Relaxed surfaces of PdRhSi2 (P21/m)

Miller indices refer to the conventional cell with roughly a = 5.6 Å, b = 3.2 Å, c = 12.6 Å, beta = 90.2°. A slab's termination, or an adsorbate's site, needn't be the most stable one. Unless it was free, the lattice is the bulk crystal's, which may come from another functional.

A (012) slab with H added as an adsorbate (1 H, 12 Pd, 12 Rh and 24 Si atoms), relaxed in RPBE with the first 28 atoms held:
49
Lattice="5.5901 0 0 0.006 14.277 0 0 0 22.2588" pbc="T T F"
Si 3.746 0.825 6.116
Si 4.604 4.455 6.326
Si 4.594 11.443 6.264
Si 3.805 7.936 6.42
Rh 0.03 9.412 6.83
Pd 2.787 12.951 6.796
Pd 5.59 2.245 6.876
Rh 2.783 5.854 6.906
Pd 2.86 2.921 7.108
Rh 5.528 6.451 7.114
Rh 2.875 10.022 7.062
Pd 5.53 13.617 7.058
Si 1.072 11.452 7.718
Si 1.774 0.791 7.751
Si 1.072 4.407 7.838
Si 1.707 7.935 7.799
Si 4.534 9.823 8.895
Si 3.818 6.36 8.984
Si 3.807 13.533 8.954
Si 4.607 2.861 9.052
Pd 0.01 0.703 9.822
Rh 2.816 4.3 9.796
Rh 5.575 7.842 9.798
Pd 2.803 11.384 9.758
Pd 5.586 11.995 9.937
Pd 2.793 1.314 10.001
Rh 0.021 4.856 9.961
Rh 2.78 8.398 9.963
Si 0.99 9.839 10.696
Si 1.778 6.338 10.768
Si 1.793 13.452 10.765
Si 1.066 2.876 10.864
Si 4.536 8.3 11.923
Si 4.54 1.247 12.032
Si 3.897 4.76 11.959
Si 3.824 11.905 12.038
Rh 0.074 6.248 12.643
Pd 2.74 9.782 12.626
Rh 2.729 2.676 12.698
Pd 0.091 13.356 12.712
Rh 2.819 6.845 12.84
Rh 5.573 3.284 12.935
Pd 0.014 10.446 12.882
Pd 2.819 14.027 12.893
Si 1.799 4.765 13.333
Si 1.004 8.255 13.415
Si 1.014 1.24 13.479
Si 1.846 11.865 13.685
H 2.233 11.916 15.142

A (012) slab with H added as an adsorbate (1 H, 12 Pd, 12 Rh and 24 Si atoms), relaxed in RPBE with the first 28 atoms held:
49
Lattice="5.5901 0 0 0.006 14.277 0 0 0 22.2588" pbc="T T F"
Si 3.746 0.825 6.116
Si 4.604 4.455 6.326
Si 4.594 11.443 6.264
Si 3.805 7.936 6.42
Rh 0.03 9.412 6.83
Pd 2.787 12.951 6.796
Pd 5.59 2.245 6.876
Rh 2.783 5.854 6.906
Pd 2.86 2.921 7.108
Rh 5.528 6.451 7.114
Rh 2.875 10.022 7.062
Pd 5.53 13.617 7.058
Si 1.072 11.452 7.718
Si 1.774 0.791 7.751
Si 1.072 4.407 7.838
Si 1.707 7.935 7.799
Si 4.534 9.823 8.895
Si 3.818 6.36 8.984
Si 3.807 13.533 8.954
Si 4.607 2.861 9.052
Pd 0.01 0.703 9.822
Rh 2.816 4.3 9.796
Rh 5.575 7.842 9.798
Pd 2.803 11.384 9.758
Pd 5.586 11.995 9.937
Pd 2.793 1.314 10.001
Rh 0.021 4.856 9.961
Rh 2.78 8.398 9.963
Si 1.801 6.332 10.744
Si 0.996 9.855 10.7
Si 1.796 13.443 10.799
Si 1.061 2.861 10.864
Si 3.875 4.734 11.928
Si 4.514 8.321 11.888
Si 4.52 1.249 12.033
Si 3.819 11.923 12.005
Rh 2.715 2.682 12.708
Rh 5.583 6.279 12.708
Pd 2.745 9.792 12.653
Pd 0.073 13.362 12.702
Rh 5.561 3.295 12.923
Rh 2.795 6.843 12.909
Pd 0.011 10.463 12.881
Pd 2.808 14.037 12.957
Si 1.771 4.761 13.344
Si 1.007 8.284 13.433
Si 0.989 1.259 13.51
Si 1.854 11.893 13.658
H 4.345 6.446 13.889

A (012) slab with CO added as an adsorbate (1 C, 1 O, 12 Pd, 12 Rh and 24 Si atoms), relaxed in RPBE with the first 28 atoms held:
50
Lattice="5.5901 0 0 0.006 14.277 0 0 0 22.2588" pbc="T T F"
Si 3.746 0.825 6.116
Si 4.604 4.455 6.326
Si 4.594 11.443 6.264
Si 3.805 7.936 6.42
Rh 0.03 9.412 6.83
Pd 2.787 12.951 6.796
Pd 5.59 2.245 6.876
Rh 2.783 5.854 6.906
Pd 2.86 2.921 7.108
Rh 5.528 6.451 7.114
Rh 2.875 10.022 7.062
Pd 5.53 13.617 7.058
Si 1.072 11.452 7.718
Si 1.774 0.791 7.751
Si 1.072 4.407 7.838
Si 1.707 7.935 7.799
Si 4.534 9.823 8.895
Si 3.818 6.36 8.984
Si 3.807 13.533 8.954
Si 4.607 2.861 9.052
Pd 0.01 0.703 9.822
Rh 2.816 4.3 9.796
Rh 5.575 7.842 9.798
Pd 2.803 11.384 9.758
Pd 5.586 11.995 9.937
Pd 2.793 1.314 10.001
Rh 0.021 4.856 9.961
Rh 2.78 8.398 9.963
Si 0.992 9.84 10.699
Si 1.785 6.338 10.76
Si 1.804 13.445 10.778
Si 1.026 2.866 10.92
Si 3.939 4.751 11.926
Si 4.54 8.306 11.914
Si 4.549 1.295 12.013
Si 3.844 11.919 11.989
Rh 0.082 6.25 12.624
Pd 2.747 9.788 12.642
Rh 2.72 2.692 12.67
Pd 0.093 13.38 12.691
Rh 2.83 6.854 12.837
Pd 0.019 10.465 12.878
Pd 2.843 14.039 12.929
Rh 5.53 3.312 13.286
Si 1.82 4.784 13.302
Si 1.006 8.247 13.437
Si 1.043 1.247 13.486
Si 1.869 11.891 13.608
C 4.902 3.575 15.085
O 4.528 3.709 16.172

A (012) slab (12 Pd, 12 Rh and 24 Si atoms), relaxed in RPBE with the first 28 atoms held:
48
Lattice="5.5901 0 0 0.006 14.277 0 0 0 22.2588" pbc="T T F"
Si 3.746 0.825 6.116
Si 4.604 4.455 6.326
Si 4.594 11.443 6.264
Si 3.805 7.936 6.42
Rh 0.03 9.412 6.83
Pd 2.787 12.951 6.796
Pd 5.59 2.245 6.876
Rh 2.783 5.854 6.906
Pd 2.86 2.921 7.108
Rh 5.528 6.451 7.114
Rh 2.875 10.022 7.062
Pd 5.53 13.617 7.058
Si 1.072 11.452 7.718
Si 1.774 0.791 7.751
Si 1.072 4.407 7.838
Si 1.707 7.935 7.799
Si 4.534 9.823 8.895
Si 3.818 6.36 8.984
Si 3.807 13.533 8.954
Si 4.607 2.861 9.052
Pd 0.01 0.703 9.822
Rh 2.816 4.3 9.796
Rh 5.575 7.842 9.798
Pd 2.803 11.384 9.758
Pd 5.586 11.995 9.937
Pd 2.793 1.314 10.001
Rh 0.021 4.856 9.961
Rh 2.78 8.398 9.963
Si 0.988 9.84 10.701
Si 1.778 6.337 10.771
Si 1.799 13.443 10.799
Si 1.061 2.872 10.863
Si 4.524 8.291 11.921
Si 4.521 1.243 12.039
Si 3.891 4.761 11.96
Si 3.826 11.907 11.998
Rh 0.069 6.249 12.646
Rh 2.724 2.677 12.699
Pd 2.738 9.779 12.655
Pd 0.07 13.355 12.706
Rh 5.567 3.289 12.933
Rh 2.812 6.843 12.851
Pd 0.005 10.45 12.884
Pd 2.811 14.022 12.967
Si 1.791 4.762 13.339
Si 0.993 8.243 13.427
Si 1.001 1.256 13.48
Si 1.851 11.873 13.618
